Relaxed structures from a DFT study of CH3NH adsorbed on Ni/Si-terminated NiSi(010) (axes b < a < c)

They can include metastable forms and reference structures, such as a clean host or a free molecule. Learned potentials proposed many of the starting structures, and made any amorphous part.

A slab (CH4NNi40Si40), relaxed in rev-vdW-DF2 with the first 32 atoms held:
86
Lattice="11.2008 0 0 -5.6004 10.3126 0 0 0 22.5" pbc="T T F"
Ni 1.742 0.04 6
Ni 7.342 0.04 6
Si -0.473 0.931 6
Si 5.128 0.931 6
Ni 1.058 2.618 6
Ni 6.659 2.618 6
Si 3.273 3.509 6
Si 8.873 3.509 6
Ni 1.742 5.196 6
Ni 7.343 5.196 6
Si -0.473 6.087 6
Si 5.128 6.087 6
Ni 1.058 7.774 6
Ni 6.659 7.774 6
Si -2.328 8.666 6
Si 3.273 8.666 6
Si 2.328 1.647 7.682
Si 7.928 1.647 7.682
Ni -1.058 2.538 7.682
Ni 4.542 2.538 7.682
Si 0.473 4.225 7.682
Si 6.073 4.225 7.682
Ni -1.742 5.117 7.682
Ni 3.858 5.117 7.682
Si -3.273 6.803 7.682
Si 2.328 6.803 7.682
Ni -1.058 7.695 7.682
Ni 4.542 7.695 7.682
Si 0.473 9.382 7.682
Si 6.073 9.382 7.682
Ni -1.742 10.273 7.682
Ni 3.858 10.273 7.682
Ni 7.348 0.047 9.349
Si 5.158 0.945 9.323
Si -0.458 0.966 9.33
Ni 6.673 2.646 9.344
Si 3.254 3.538 9.326
Ni 7.362 5.199 9.346
Si -2.34 8.655 9.346
Ni 1.735 0.046 9.371
Ni 1.046 2.642 9.367
Si 8.908 3.512 9.391
Ni 1.736 5.205 9.362
Si -0.466 6.072 9.364
Si 5.126 6.108 9.365
Ni 1.063 7.774 9.387
Ni 6.658 7.779 9.372
Si 3.264 8.649 9.357
Ni 4.531 2.571 10.945
Ni -1.737 10.277 10.948
Ni 3.858 10.308 10.944
Si 2.368 1.678 11.005
Si 7.919 1.663 11.034
Si 6.065 4.25 11.016
Ni 3.88 5.122 11.035
Si -3.235 6.761 11.033
Ni -1.045 7.672 11.027
Si 0.41 9.393 11.002
Si 6.046 9.369 11.03
Si 0.49 4.187 11.089
Ni -1.689 5.101 11.089
Si 2.338 6.776 11.065
Ni 4.492 7.722 11.105
Ni -1.094 2.518 11.157
Ni 1.817 0.061 12.491
Ni 7.197 0.135 12.518
Ni 6.686 7.789 12.532
Ni 1.097 2.585 12.61
Ni 6.593 2.662 12.552
Ni 1.789 5.197 12.611
Ni 7.311 5.233 12.595
Ni 1.134 7.884 12.582
Si -2.387 8.62 12.646
Si -0.342 0.787 12.674
Si 5.053 0.972 12.663
Si 3.241 3.425 12.695
Si 8.722 3.499 12.711
Si -0.304 6.112 12.677
Si 5.197 6.083 12.679
Si 3.258 8.901 12.693
N 4.385 9.907 13.967
H 5.148 9.329 14.351
H 8.412 0.829 14.666
C 9.241 0.234 15.085
H 9.906 0.902 15.652
H 3.221 9.779 15.75

A slab (CH4NNi40Si40), relaxed in rev-vdW-DF2 with the first 32 atoms held:
86
Lattice="11.2008 0 0 -5.6004 10.3126 0 0 0 22.5" pbc="T T F"
Ni 1.742 0.04 6
Ni 7.342 0.04 6
Si -0.473 0.931 6
Si 5.128 0.931 6
Ni 1.058 2.618 6
Ni 6.659 2.618 6
Si 3.273 3.509 6
Si 8.873 3.509 6
Ni 1.742 5.196 6
Ni 7.343 5.196 6
Si -0.473 6.087 6
Si 5.128 6.087 6
Ni 1.058 7.774 6
Ni 6.659 7.774 6
Si -2.328 8.666 6
Si 3.273 8.666 6
Si 2.328 1.647 7.682
Si 7.928 1.647 7.682
Ni -1.058 2.538 7.682
Ni 4.542 2.538 7.682
Si 0.473 4.225 7.682
Si 6.073 4.225 7.682
Ni -1.742 5.117 7.682
Ni 3.858 5.117 7.682
Si -3.273 6.803 7.682
Si 2.328 6.803 7.682
Ni -1.058 7.695 7.682
Ni 4.542 7.695 7.682
Si 0.473 9.382 7.682
Si 6.073 9.382 7.682
Ni -1.742 10.273 7.682
Ni 3.858 10.273 7.682
Si 5.143 0.924 9.347
Ni 1.056 2.629 9.349
Si 3.248 3.522 9.329
Si 8.858 3.543 9.329
Ni 1.734 5.22 9.343
Si 5.144 6.114 9.329
Ni 1.042 7.783 9.347
Ni 1.743 0.032 9.378
Ni 7.346 0.042 9.372
Si -0.46 0.913 9.357
Ni 6.668 2.629 9.377
Ni 7.353 5.218 9.368
Si -0.501 6.096 9.386
Ni 6.666 7.785 9.357
Si -2.33 8.648 9.363
Si 3.274 8.685 9.364
Ni -1.051 2.573 10.936
Si 2.389 1.647 10.995
Si 7.967 1.634 11.031
Ni 4.537 2.536 10.963
Si 0.475 4.251 11.027
Si 6.027 4.259 11.006
Ni 3.863 5.152 10.959
Si 2.324 6.821 11.022
Ni 4.517 7.697 11.031
Si 0.441 9.34 11.035
Ni -1.75 10.249 11.024
Ni -1.711 5.107 11.14
Si -3.29 6.776 11.088
Ni -1.109 7.679 11.09
Si 6.066 9.351 11.055
Ni 3.911 10.298 11.112
Ni 7.323 0.057 12.537
Ni 6.593 2.642 12.482
Ni 1.197 2.711 12.497
Ni 1.666 0.143 12.579
Si 5.189 0.888 12.641
Ni 1.79 5.232 12.566
Ni 7.303 5.173 12.603
Ni 1.079 7.81 12.6
Ni 6.612 7.784 12.61
Si -0.461 1.159 12.691
Si 8.744 3.382 12.666
Si 3.332 3.546 12.67
Si 5.161 6.014 12.695
Si -0.342 6.073 12.72
Si 3.195 8.645 12.671
Si -2.491 8.688 12.693
N 9.722 2.317 13.961
H -0.724 2.927 14.319
H 8.184 1.091 14.73
C 8.972 1.756 15.115
H 8.501 2.561 15.697
H 9.654 1.175 15.755

A slab (CH4NNi40Si40), relaxed in rev-vdW-DF2 with the first 32 atoms held:
86
Lattice="11.2008 0 0 -5.6004 10.3126 0 0 0 22.5" pbc="T T F"
Ni 1.742 0.04 6
Ni 7.342 0.04 6
Si -0.473 0.931 6
Si 5.128 0.931 6
Ni 1.058 2.618 6
Ni 6.659 2.618 6
Si 3.273 3.509 6
Si 8.873 3.509 6
Ni 1.742 5.196 6
Ni 7.343 5.196 6
Si -0.473 6.087 6
Si 5.128 6.087 6
Ni 1.058 7.774 6
Ni 6.659 7.774 6
Si -2.328 8.666 6
Si 3.273 8.666 6
Si 2.328 1.647 7.682
Si 7.928 1.647 7.682
Ni -1.058 2.538 7.682
Ni 4.542 2.538 7.682
Si 0.473 4.225 7.682
Si 6.073 4.225 7.682
Ni -1.742 5.117 7.682
Ni 3.858 5.117 7.682
Si -3.273 6.803 7.682
Si 2.328 6.803 7.682
Ni -1.058 7.695 7.682
Ni 4.542 7.695 7.682
Si 0.473 9.382 7.682
Si 6.073 9.382 7.682
Ni -1.742 10.273 7.682
Ni 3.858 10.273 7.682
Si 5.162 0.942 9.327
Si 3.265 3.531 9.336
Ni 7.358 5.199 9.343
Si -0.463 6.086 9.342
Si 5.142 6.1 9.348
Si -2.353 8.667 9.341
Ni 7.356 0.049 9.364
Ni 1.725 0.051 9.392
Si -0.486 0.949 9.368
Ni 1.046 2.629 9.363
Ni 6.675 2.634 9.355
Si 8.889 3.495 9.378
Ni 1.741 5.207 9.354
Ni 1.058 7.782 9.35
Ni 6.648 7.791 9.36
Si 3.273 8.675 9.36
Si 2.393 1.685 10.995
Ni 4.556 2.563 10.975
Si 0.448 4.21 11.039
Si 6.084 4.243 11.03
Ni -1.734 5.116 11.015
Ni 3.889 5.135 11.017
Si -3.27 6.788 11.032
Si 2.323 6.785 11.04
Ni -1.082 7.68 10.998
Ni 4.515 7.704 11.048
Si 0.432 9.366 11.011
Ni -1.717 10.281 10.966
Si 7.926 1.648 11.066
Ni -1.085 2.519 11.134
Si 6.037 9.378 11.063
Ni 3.875 10.291 11.063
Ni 1.805 0.101 12.474
Ni 7.269 0.064 12.545
Ni 1.138 2.661 12.547
Si 5.156 0.927 12.645
Ni 6.628 2.669 12.587
Ni 1.746 5.2 12.564
Ni 7.326 5.248 12.602
Ni 1.016 7.791 12.565
Ni 6.68 7.812 12.573
Si -2.389 8.654 12.636
Si 3.12 8.655 12.622
Si 3.27 3.498 12.679
Si 8.767 3.526 12.697
Si -0.404 6.038 12.667
Si 5.199 6.084 12.677
Si -0.341 0.914 12.762
N 10.227 0.596 14.339
H 9.22 0.66 14.496
H 0.885 0.415 15.288
C -0.178 0.496 15.558
H 5.15 9.909 16.133
H -0.301 1.38 16.206

A slab (CH4NNi40Si40), relaxed in rev-vdW-DF2 with the first 32 atoms held:
86
Lattice="11.2008 0 0 -5.6004 10.3126 0 0 0 22.5" pbc="T T F"
Ni 1.742 0.04 6
Ni 7.342 0.04 6
Si -0.473 0.931 6
Si 5.128 0.931 6
Ni 1.058 2.618 6
Ni 6.659 2.618 6
Si 3.273 3.509 6
Si 8.873 3.509 6
Ni 1.742 5.196 6
Ni 7.343 5.196 6
Si -0.473 6.087 6
Si 5.128 6.087 6
Ni 1.058 7.774 6
Ni 6.659 7.774 6
Si -2.328 8.666 6
Si 3.273 8.666 6
Si 2.328 1.647 7.682
Si 7.928 1.647 7.682
Ni -1.058 2.538 7.682
Ni 4.542 2.538 7.682
Si 0.473 4.225 7.682
Si 6.073 4.225 7.682
Ni -1.742 5.117 7.682
Ni 3.858 5.117 7.682
Si -3.273 6.803 7.682
Si 2.328 6.803 7.682
Ni -1.058 7.695 7.682
Ni 4.542 7.695 7.682
Si 0.473 9.382 7.682
Si 6.073 9.382 7.682
Ni -1.742 10.273 7.682
Ni 3.858 10.273 7.682
Si -0.433 0.939 9.325
Si 8.856 3.53 9.329
Ni 1.763 5.197 9.341
Si -0.454 6.098 9.339
Si 5.138 6.087 9.341
Ni 6.657 7.784 9.348
Si 3.251 8.668 9.341
Ni 1.756 0.051 9.361
Ni 7.324 0.051 9.393
Si 5.104 0.952 9.377
Ni 1.08 2.633 9.36
Ni 6.641 2.629 9.363
Si 3.296 3.489 9.388
Ni 7.338 5.207 9.354
Ni 1.051 7.791 9.355
Si -2.331 8.684 9.357
Si 7.997 1.687 10.991
Ni -1.047 2.564 10.956
Si 6.051 4.207 11.046
Si 0.471 4.256 11.015
Ni -1.718 5.135 11.001
Ni 3.869 5.118 11.019
Si -3.28 6.787 11.034
Si 2.335 6.79 11.028
Ni -1.086 7.699 11.023
Ni 4.526 7.682 11.001
Si 6.047 9.37 11.023
Ni 3.891 10.28 10.965
Si 2.317 1.637 11.077
Si 0.431 9.375 11.054
Ni -1.726 10.289 11.085
Ni 4.513 2.512 11.169
Ni 7.412 0.089 12.451
Ni 1.673 0.063 12.581
Si -0.445 0.933 12.639
Ni 1.005 2.687 12.565
Ni 6.757 2.664 12.553
Ni 7.356 5.202 12.565
Ni 1.706 5.259 12.594
Ni 1.073 7.809 12.563
Ni 6.623 7.787 12.57
Si -2.472 8.636 12.617
Si 3.21 8.645 12.634
Si 3.148 3.548 12.684
Si 8.889 3.499 12.677
Si 5.203 6.037 12.671
Si -0.425 6.088 12.676
Si 5.285 0.914 12.772
N 4.787 0.641 14.41
H 2.673 0.602 14.538
H 5.523 0.298 15.024
C 3.559 1.008 15.081
H 3.416 2.105 15.131
H 3.538 0.599 16.1

A slab (CH4NNi40Si40), relaxed in rev-vdW-DF2 with the first 32 atoms held:
86
Lattice="11.2008 0 0 -5.6004 10.3126 0 0 0 22.5" pbc="T T F"
Ni 1.742 0.04 6
Ni 7.342 0.04 6
Si -0.473 0.931 6
Si 5.128 0.931 6
Ni 1.058 2.618 6
Ni 6.659 2.618 6
Si 3.273 3.509 6
Si 8.873 3.509 6
Ni 1.742 5.196 6
Ni 7.343 5.196 6
Si -0.473 6.087 6
Si 5.128 6.087 6
Ni 1.058 7.774 6
Ni 6.659 7.774 6
Si -2.328 8.666 6
Si 3.273 8.666 6
Si 2.328 1.647 7.682
Si 7.928 1.647 7.682
Ni -1.058 2.538 7.682
Ni 4.542 2.538 7.682
Si 0.473 4.225 7.682
Si 6.073 4.225 7.682
Ni -1.742 5.117 7.682
Ni 3.858 5.117 7.682
Si -3.273 6.803 7.682
Si 2.328 6.803 7.682
Ni -1.058 7.695 7.682
Ni 4.542 7.695 7.682
Si 0.473 9.382 7.682
Si 6.073 9.382 7.682
Ni -1.742 10.273 7.682
Ni 3.858 10.273 7.682
Ni 1.754 0.044 9.345
Si -0.462 0.937 9.342
Si 5.15 0.919 9.342
Ni 1.052 2.623 9.344
Ni 6.657 2.628 9.348
Si 3.256 3.52 9.345
Si 5.152 6.099 9.336
Ni 1.045 7.787 9.345
Ni 6.666 7.791 9.35
Si 3.254 8.677 9.336
Ni 7.34 0.045 9.372
Si 8.866 3.53 9.357
Ni 1.728 5.214 9.398
Ni 7.354 5.211 9.361
Si -0.489 6.1 9.37
Si -2.322 8.659 9.365
Si 2.348 1.626 11.022
Si 7.915 1.646 11.045
Ni -1.098 2.539 11.025
Ni 4.537 2.522 10.987
Si 0.432 4.183 11.021
Si 6.053 4.217 11.023
Ni 3.888 5.136 10.991
Si 2.357 6.867 11.039
Ni 4.538 7.719 10.982
Si 6.065 9.4 11.022
Ni -1.714 10.268 11.021
Ni 3.873 10.295 11.009
Ni -1.728 5.139 11.104
Si -3.292 6.803 11.065
Ni -1.079 7.686 11.088
Si 0.503 9.319 11.097
Ni 1.795 5.192 12.419
Ni 1.698 0.103 12.585
Ni 7.367 0.082 12.606
Ni 1.074 2.639 12.559
Ni 6.63 2.654 12.583
Si 3.223 3.463 12.629
Ni 7.301 5.219 12.578
Si 5.188 6.07 12.647
Ni 6.605 7.833 12.579
Si -2.474 8.689 12.643
Si -0.436 0.932 12.685
Si 5.217 0.896 12.653
Si 8.756 3.482 12.673
Si -0.291 6.108 12.653
Ni 1.187 7.817 12.73
Si 3.28 8.68 12.676
N -0.165 6.924 14.237
H -0.918 7.582 14.473
H 1.208 5.598 15.118
C 0.433 6.312 15.434
H -0.321 5.77 16.028
H 0.903 7.083 16.06
